Relaxed point defects in PCuGaAlN4 (I-4)

Each is one defect in a periodic cell, named by the atoms that it adds and removes. Nearby atoms may have rearranged, and its site needn't be the most stable one. Unless it was free, the lattice is the bulk crystal's, which may come from another functional.

One N vacancy (Al12Cu12Ga12N47P12, charge +1), loosely relaxed in r2SCAN:
95
Lattice="-6.6956 -6.6956 -4.0901 -6.6956 6.6956 4.0901 -4.4637 4.4637 -8.1801" pbc="T T T"
Ga -11.141 0.048 -10.205
N -9.829 -3.495 -9.178
N -14.3 0.971 -9.158
N -8.002 -0.941 -9.144
N -9.822 0.998 -9.132
Cu -11.134 -2.195 -8.312
P -13.389 0.016 -8.176
P -8.916 0.017 -8.153
Cu -15.629 2.254 -8.178
Cu -11.154 2.259 -8.183
Cu -6.67 2.257 -8.19
P -13.411 4.478 -8.168
N -7.965 -3.541 -7.214
N -9.883 -0.897 -7.19
N -12.415 0.915 -7.199
N -7.946 0.921 -7.183
N -14.346 3.545 -7.182
N -9.889 3.57 -7.203
N -5.335 3.649 -7.192
N -12.438 5.376 -7.192
N -7.956 5.381 -7.206
Ga -4.453 2.232 -6.155
Al -6.68 4.49 -6.153
Ga -8.924 -2.226 -6.13
Al -11.154 0.006 -6.129
Al -6.682 0.002 -6.125
Ga -13.378 2.219 -6.121
Ga -8.923 2.251 -6.131
Al -15.545 4.445 -6.073
Al -11.16 4.472 -6.14
Ga -13.383 6.716 -6.141
Ga -8.925 6.697 -6.134
N -7.613 -5.712 -5.129
N -12.064 -1.27 -5.081
N -7.576 -1.285 -5.081
N -10.244 1.277 -5.075
N -5.782 1.284 -5.08
N -12.059 3.203 -5.076
N -7.584 3.215 -5.092
N -10.253 5.733 -5.076
N -5.78 5.757 -5.09
N -12.064 7.664 -5.058
N -5.772 -3.272 -5.007
Cu -8.895 -4.459 -4.09
P -6.689 -2.242 -4.079
Cu -8.909 0.007 -4.081
Cu -4.47 -0.003 -4.094
P -15.618 2.231 -4.093
P -11.152 2.239 -4.095
P -6.688 2.253 -4.095
Cu -13.369 4.477 -4.08
Cu -8.925 4.46 -4.096
P -11.153 6.688 -4.084
N -7.671 -3.121 -3.093
N -10.183 -1.329 -3.127
N -5.733 -1.328 -3.099
N -12.124 1.328 -3.122
N -7.66 1.346 -3.106
N -3.202 1.337 -3.118
N -10.199 3.135 -3.094
N -5.717 3.164 -3.124
N -12.114 5.781 -3.093
N -7.65 5.793 -3.109
N -10.188 7.599 -3.109
Ga -11.144 -0.004 -2.095
Ga -2.249 -0.008 -2.076
Al -13.394 2.248 -2.083
Al -4.468 2.241 -2.054
Al -8.939 -2.222 -2.037
Al -4.451 -2.22 -2.049
Ga -6.698 0.012 -2.05
Al -8.947 2.223 -2.027
Ga -11.171 4.441 -2.018
Ga -6.705 4.459 -2.042
Al -8.929 6.682 -2.043
N -3.544 -0.96 -0.976
N -8.049 -0.931 -0.992
N -5.364 0.968 -0.994
N -8.033 3.488 -0.983
N -3.551 3.497 -0.992
N -9.843 5.416 -0.982
N -8.025 7.96 -0.984
N -9.926 0.993 -0.911
P -13.356 0.032 -0.097
P -4.459 0.012 -0.004
Cu -6.696 2.229 -0.012
P -8.955 4.436 -0.001
P -4.461 4.459 -0.012
Cu -6.704 6.677 -0.002
Cu -11.596 1.804 0.251
N -9.935 3.518 0.966
N -5.421 3.553 0.975
N -7.985 5.344 0.981
Al -6.704 4.442 2.023
N -5.766 5.72 3.052

One N vacancy (Al12Cu12Ga12N47P12, charge -1), loosely relaxed in r2SCAN:
95
Lattice="-6.6956 -6.6956 -4.0901 -6.6956 6.6956 4.0901 -4.4637 4.4637 -8.1801" pbc="T T T"
Ga -10.96 0.009 -10.274
N -9.834 -3.478 -9.178
N -14.298 0.962 -9.166
N -8.06 -0.953 -9.141
N -9.807 1.096 -9.015
Cu -11.127 -2.175 -8.281
P -13.375 0.003 -8.194
Cu -6.705 2.22 -8.176
Cu -11.214 2.287 -8.152
P -8.922 0.045 -8.139
N -7.945 -3.566 -7.188
N -9.885 -0.883 -7.167
N -12.444 0.922 -7.186
N -5.416 3.49 -7.209
N -14.421 3.595 -7.188
N -9.88 3.596 -7.182
N -12.466 5.38 -7.198
N -7.931 5.376 -7.203
N -7.931 0.909 -7.143
Al -15.814 4.599 -6.267
Ga -13.43 2.269 -6.151
Al -6.636 4.469 -6.159
Ga -8.905 -2.22 -6.143
Al -11.167 0.017 -6.132
Al -6.676 -0.001 -6.11
Ga -4.461 2.212 -6.114
Ga -8.915 2.256 -6.132
Al -11.177 4.479 -6.147
Ga -13.443 6.688 -6.12
Ga -8.909 6.683 -6.141
N -12.057 -1.281 -5.086
N -7.583 -1.267 -5.068
N -10.257 1.289 -5.076
N -12.079 3.211 -5.083
N -7.578 3.213 -5.072
N -10.256 5.733 -5.082
N -5.769 5.76 -5.096
N -12.079 7.636 -5.093
N -7.483 -5.797 -5.023
N -5.78 -3.211 -5.035
N -5.786 1.26 -5.039
Cu -8.829 -4.5 -4.101
P -6.699 -2.227 -4.062
Cu -8.924 0.013 -4.079
Cu -4.443 0.003 -4.068
P -11.176 2.245 -4.099
P -6.691 2.243 -4.078
P -15.614 2.255 -4.101
Cu -13.418 4.485 -4.086
Cu -8.923 4.466 -4.094
P -11.166 6.693 -4.098
Cu -8.927 8.921 -4.118
P -10.974 10.972 -4.091
N -7.662 -3.103 -3.08
N -10.183 -1.346 -3.137
N -5.729 -1.312 -3.086
N -12.129 1.328 -3.118
N -7.671 1.345 -3.089
N -3.166 1.329 -3.104
N -10.214 3.147 -3.107
N -5.717 3.148 -3.104
N -12.125 5.791 -3.104
N -7.651 5.791 -3.113
N -10.201 7.591 -3.111
Ga -11.175 -0.038 -2.09
Al -4.444 2.227 -2.056
Al -8.926 6.695 -2.056
Al -8.93 -2.233 -2.04
Al -4.459 -2.21 -2.012
Ga -6.705 0.007 -2.028
Ga -2.164 0.006 -2.007
Al -13.381 2.208 -2.011
Al -8.968 2.23 -2.037
Ga -11.182 4.462 -2.039
Ga -6.704 4.459 -2.047
N -8.078 -0.921 -0.984
N -3.535 -0.939 -0.979
N -5.358 0.969 -0.988
N -8.051 3.497 -0.991
N -3.524 3.487 -1.004
N -9.848 5.429 -0.998
N -8.031 7.975 -0.999
N -9.938 1.001 -0.94
P -8.992 0.024 0.012
P -4.444 0.015 0.004
Cu -6.726 2.211 -0.022
P -4.445 4.438 -0.03
P -8.961 4.462 -0.003
Cu -6.707 6.696 -0.021
Cu -11.403 2.111 0.219
N -5.407 3.5 0.922
N -9.915 3.568 0.989
N -7.973 5.36 0.952
Al -6.722 4.37 1.94
N -5.773 5.569 2.931

One N vacancy (Al12Cu12Ga12N47P12, charge -3), loosely relaxed in r2SCAN:
95
Lattice="-6.6956 -6.6956 -4.0901 -6.6956 6.6956 4.0901 -4.4637 4.4637 -8.1801" pbc="T T T"
Ga -10.931 -0.155 -10.338
N -9.815 -3.465 -9.188
N -14.317 0.97 -9.154
N -8.062 -0.974 -9.122
N -9.802 1.067 -9.035
Cu -11.119 -2.163 -8.285
P -8.921 -4.419 -8.192
Cu -11.195 2.225 -8.156
Cu -6.723 2.186 -8.185
Cu -15.635 2.259 -8.21
P -8.93 0.023 -8.148
P -17.657 4.348 -8.087
N -7.937 -3.569 -7.167
N -9.894 -0.887 -7.154
N -12.473 0.907 -7.166
N -5.487 3.446 -7.237
N -14.402 3.602 -7.223
N -9.878 3.586 -7.177
N -12.44 5.364 -7.212
N -7.944 5.37 -7.2
N -7.944 0.893 -7.139
Al -15.881 4.728 -6.424
Ga -13.443 2.29 -6.165
Al -6.634 4.462 -6.153
Ga -13.505 6.647 -6.171
Ga -8.904 -2.219 -6.138
Al -11.176 0.018 -6.135
Al -6.672 0.003 -6.114
Ga -8.911 2.243 -6.134
Ga -4.459 2.266 -6.129
Al -11.173 4.473 -6.143
Ga -8.912 6.689 -6.139
N -5.761 -3.171 -5.068
N -12.056 -1.272 -5.074
N -7.58 -1.262 -5.063
N -10.258 1.284 -5.072
N -12.074 3.208 -5.078
N -7.588 3.201 -5.065
N -10.257 5.733 -5.081
N -12.103 7.608 -5.13
N -7.496 -5.77 -4.999
N -5.771 1.266 -5.048
N -5.883 5.706 -5.008
Cu -8.84 -4.501 -4.086
P -11.143 -2.24 -4.096
P -6.688 -2.236 -4.064
Cu -13.389 0.026 -4.101
Cu -8.933 -0.009 -4.087
Cu -4.44 0.022 -4.063
P -11.174 2.24 -4.091
P -6.676 2.242 -4.086
Cu -13.428 4.477 -4.092
Cu -8.918 4.473 -4.084
P -11.181 6.704 -4.112
P -6.729 6.684 -4.075
N -7.64 -3.124 -3.088
N -10.193 -1.34 -3.103
N -5.72 -1.313 -3.093
N -12.119 1.331 -3.108
N -7.647 1.335 -3.114
N -3.162 1.338 -3.093
N -10.202 3.148 -3.111
N -5.72 3.145 -3.094
N -12.127 5.796 -3.113
N -7.708 5.81 -3.056
N -10.22 7.604 -3.121
Al -8.917 2.244 -2.07
Ga -11.168 4.476 -2.052
Ga -6.699 4.481 -2.052
Al -8.911 -2.256 -2.04
Al -4.469 -2.242 -2.024
Ga -11.195 -0.012 -1.983
Ga -6.702 -0.004 -2.036
Ga -2.154 0.017 -1.978
Al -13.356 2.203 -1.977
Al -4.442 2.235 -2.047
Al -8.959 6.735 -2.035
N -9.761 0.957 -1.07
N -8.013 -0.982 -0.974
N -3.551 -0.95 -0.991
N -5.357 0.966 -0.987
N -8.036 3.52 -0.996
N -3.534 3.499 -0.988
N -9.85 5.448 -0.995
N -8.027 7.989 -0.988
P -8.946 0.005 -0.025
P -4.447 0.004 0.002
Cu -6.721 2.217 -0.022
P -8.945 4.49 -0.007
Cu -11.301 2.124 0.134
N -5.42 3.513 0.935
N -7.961 5.389 0.949
N -9.891 3.605 0.973
Al -6.737 4.388 1.967
N -5.819 5.583 2.974

One N vacancy (Al12Cu12Ga12N47P12, charge -2, atomic moments summing to 0.5 μB), loosely relaxed in r2SCAN:
95
Lattice="-6.6956 -6.6956 -4.0901 -6.6956 6.6956 4.0901 -4.4637 4.4637 -8.1801" pbc="T T T"
Ga -10.922 -0.086 -10.294
N -9.822 -3.474 -9.182
N -14.312 0.969 -9.159
N -8.061 -0.959 -9.133
N -9.802 1.086 -9.022
Cu -11.12 -2.161 -8.29
Cu -15.629 2.241 -8.207
Cu -6.712 2.204 -8.179
Cu -11.208 2.257 -8.155
P -8.924 0.036 -8.143
P -17.663 4.304 -8.132
N -7.94 -3.569 -7.178
N -9.887 -0.882 -7.158
N -12.464 0.916 -7.177
N -5.451 3.467 -7.221
N -14.425 3.609 -7.204
N -9.88 3.592 -7.181
N -12.457 5.374 -7.208
N -7.938 5.373 -7.202
N -7.935 0.902 -7.14
Al -15.878 4.679 -6.343
Ga -13.445 2.286 -6.163
Al -6.639 4.465 -6.153
Ga -8.904 -2.22 -6.141
Al -11.174 0.018 -6.137
Al -6.674 -0.002 -6.11
Ga -8.915 2.249 -6.134
Ga -4.458 2.236 -6.116
Al -11.178 4.477 -6.148
Ga -13.469 6.669 -6.141
Ga -8.911 6.685 -6.14
N -5.769 -3.19 -5.055
N -12.054 -1.278 -5.082
N -7.58 -1.269 -5.063
N -10.26 1.286 -5.076
N -12.08 3.21 -5.084
N -7.585 3.205 -5.068
N -10.259 5.732 -5.083
N -5.834 5.737 -5.055
N -12.086 7.625 -5.111
N -7.482 -5.784 -5.006
N -5.78 1.261 -5.042
Cu -8.831 -4.502 -4.09
P -6.692 -2.237 -4.06
Cu -13.392 0.013 -4.107
Cu -8.928 0.001 -4.089
Cu -4.44 0.011 -4.065
P -11.177 2.245 -4.099
P -6.686 2.241 -4.081
P -15.614 2.264 -4.102
Cu -13.426 4.483 -4.092
Cu -8.921 4.47 -4.09
P -11.172 6.699 -4.104
P -6.709 6.692 -4.09
N -7.641 -3.124 -3.077
N -10.183 -1.349 -3.125
N -5.724 -1.315 -3.089
N -12.123 1.331 -3.114
N -7.662 1.338 -3.1
N -3.161 1.331 -3.097
N -10.21 3.149 -3.113
N -5.72 3.144 -3.1
N -12.126 5.794 -3.11
N -7.681 5.799 -3.084
N -10.21 7.597 -3.115
Ga -11.178 -0.032 -2.056
Al -8.945 2.238 -2.056
Al -4.443 2.228 -2.054
Ga -6.701 4.469 -2.051
Al -8.916 -2.25 -2.04
Al -4.462 -2.227 -2.017
Ga -6.705 -0.001 -2.032
Ga -2.156 0.012 -1.991
Al -13.369 2.207 -1.996
Ga -11.174 4.47 -2.046
Al -8.941 6.715 -2.044
N -8.052 -0.949 -0.979
N -3.542 -0.944 -0.985
N -9.858 0.983 -1.01
N -5.358 0.966 -0.988
N -8.043 3.507 -0.995
N -3.527 3.488 -0.998
N -9.846 5.438 -0.995
N -8.027 7.98 -0.992
P -8.979 0.017 -0.006
P -4.445 0.009 0.002
Cu -6.723 2.214 -0.023
P -4.445 4.443 -0.021
P -8.949 4.476 -0.005
Cu -11.325 2.143 0.159
N -5.413 3.507 0.927
N -9.896 3.589 0.984
N -7.963 5.376 0.95
Al -6.725 4.383 1.954
N -5.788 5.583 2.951

One N vacancy (Al12Cu12Ga12N47P12, atomic moments summing to 0.7 μB), loosely relaxed in r2SCAN:
95
Lattice="-6.6956 -6.6956 -4.0901 -6.6956 6.6956 4.0901 -4.4637 4.4637 -8.1801" pbc="T T T"
Ga -11.044 0.001 -10.183
N -9.83 -3.473 -9.182
N -14.304 0.977 -9.153
N -7.99 -0.921 -9.108
N -9.799 1.055 -9.06
Cu -11.126 -2.178 -8.27
P -13.388 0.018 -8.174
Cu -15.632 2.275 -8.189
Cu -11.179 2.282 -8.159
Cu -6.653 2.272 -8.168
P -8.898 0.051 -8.128
N -7.963 -3.541 -7.219
N -9.867 -0.876 -7.17
N -12.43 0.926 -7.188
N -14.383 3.582 -7.169
N -9.879 3.592 -7.192
N -5.319 3.651 -7.217
N -12.451 5.382 -7.196
N -7.94 5.386 -7.209
N -7.92 0.936 -7.147
Ga -4.448 2.256 -6.167
Al -6.643 4.502 -6.165
Ga -8.91 -2.221 -6.135
Al -11.155 0.019 -6.13
Al -6.665 0.004 -6.106
Ga -13.402 2.247 -6.131
Ga -8.911 2.271 -6.124
Al -15.619 4.541 -6.087
Al -11.165 4.482 -6.146
Ga -13.405 6.718 -6.138
Ga -8.913 6.695 -6.137
N -7.63 -5.74 -5.172
N -12.053 -1.272 -5.086
N -7.563 -1.291 -5.071
N -10.239 1.287 -5.078
N -5.767 1.296 -5.072
N -12.063 3.21 -5.083
N -7.566 3.232 -5.088
N -10.253 5.739 -5.079
N -5.778 5.765 -5.073
N -12.068 7.657 -5.071
N -5.774 -3.282 -5.008
Cu -8.868 -4.466 -4.097
P -6.688 -2.261 -4.063
Cu -8.904 0.006 -4.08
Cu -4.471 -0.01 -4.092
P -15.625 2.249 -4.105
P -11.157 2.244 -4.102
P -6.679 2.262 -4.093
Cu -13.369 4.48 -4.069
Cu -8.921 4.466 -4.098
P -11.155 6.695 -4.088
N -7.652 -3.137 -3.069
N -10.172 -1.342 -3.137
N -5.727 -1.334 -3.094
N -12.123 1.328 -3.134
N -7.654 1.349 -3.11
N -3.206 1.344 -3.135
N -10.201 3.14 -3.103
N -5.715 3.166 -3.112
N -12.107 5.788 -3.088
N -7.655 5.798 -3.105
N -10.19 7.607 -3.115
Ga -11.153 -0.023 -2.106
Ga -2.251 -0.016 -2.098
Al -13.4 2.235 -2.085
Al -4.459 2.241 -2.058
Al -8.926 -2.234 -2.037
Al -4.448 -2.223 -2.033
Ga -6.698 0.006 -2.045
Al -8.954 2.22 -2.036
Ga -11.177 4.435 -2.019
Ga -6.706 4.465 -2.042
Al -8.935 6.691 -2.047
N -3.54 -0.954 -0.978
N -8.061 -0.926 -0.985
N -5.358 0.968 -0.997
N -8.041 3.486 -0.995
N -3.536 3.494 -1.004
N -9.848 5.417 -0.993
N -8.034 7.973 -0.994
N -9.932 0.992 -0.929
P -13.318 0.007 -0.165
P -8.97 0.023 0.012
P -4.447 0.017 -0.003
Cu -6.709 2.219 -0.02
P -8.961 4.437 -0.009
P -4.448 4.449 -0.025
Cu -6.706 6.687 -0.029
Cu -11.676 1.747 0.238
N -5.411 3.528 0.944
N -7.979 5.348 0.947
N -9.922 3.542 0.974
Al -6.716 4.406 1.972
N -5.783 5.653 2.966
